Relaxed structures: I-42d CuInTe2(110) on F-43m BP(110)

1 cell of CuInTe2(110) on 4 of BP(110), with [1-11] along [1-1-1]; the film is strained by +3.2% and +3.1% in the plane and −2.3% along its normal. The learned potential PET-MAD placed the film on the substrate, for up to three pairs of terminations. DFT then relaxed up to 6 Å on each side of the interface, with the rest of the substrate held and the rest of the film rigid, and the same atoms of each slab alone.

The strained slab of I-42d CuInTe2(110) alone (11 Cu, 11 In and 22 Te atoms), relaxed in r2SCAN+rVV10:
44
Lattice="6.4021 4.527 0 -6.4021 4.527 0 0 0 35.84" pbc="T T F"
Te 0.017 0.355 7.075
Te -0.096 5.168 7.124
In -1.165 2.675 7.883
Cu -1.226 7.358 7.854
Te 3.043 2.657 9.209
Cu -5.011 5.131 9.227
In 1.587 5.099 9.368
Te -3.39 3.023 9.519
Te -0.114 0.672 11.344
Cu -1.654 2.804 11.452
In -1.66 7.311 11.476
Te -0.095 4.915 11.64
Te -3.292 2.643 13.485
In -4.834 5.054 13.629
Cu 1.555 5.06 13.631
Te 3.1 2.945 13.775
Te -0.097 5.21 15.63
In -1.634 2.793 15.777
Cu -1.644 7.322 15.771
Te -0.095 0.381 15.919
Te 3.11 2.643 17.774
Cu -4.847 5.06 17.92
In 1.568 5.054 17.918
Te -3.302 2.945 18.064
Te -0.097 0.683 19.92
Cu -1.643 2.795 20.061
In -1.634 7.32 20.067
Te -0.095 4.908 20.209
Te -3.292 2.643 22.064
In -4.834 5.054 22.208
Cu 1.555 5.06 22.21
Te 3.1 2.945 22.354
Te -0.097 5.21 24.21
In -1.649 2.813 24.361
Cu -1.652 7.316 24.394
Te -0.123 0.396 24.482
Te 3.003 2.567 26.325
In 1.6 5.018 26.473
Te -3.359 2.938 26.624
Cu -5.027 4.983 26.611
In -1.139 7.444 27.922
Cu -1.213 2.759 27.971
Te -0.081 4.952 28.723
Te 0.024 0.713 28.785
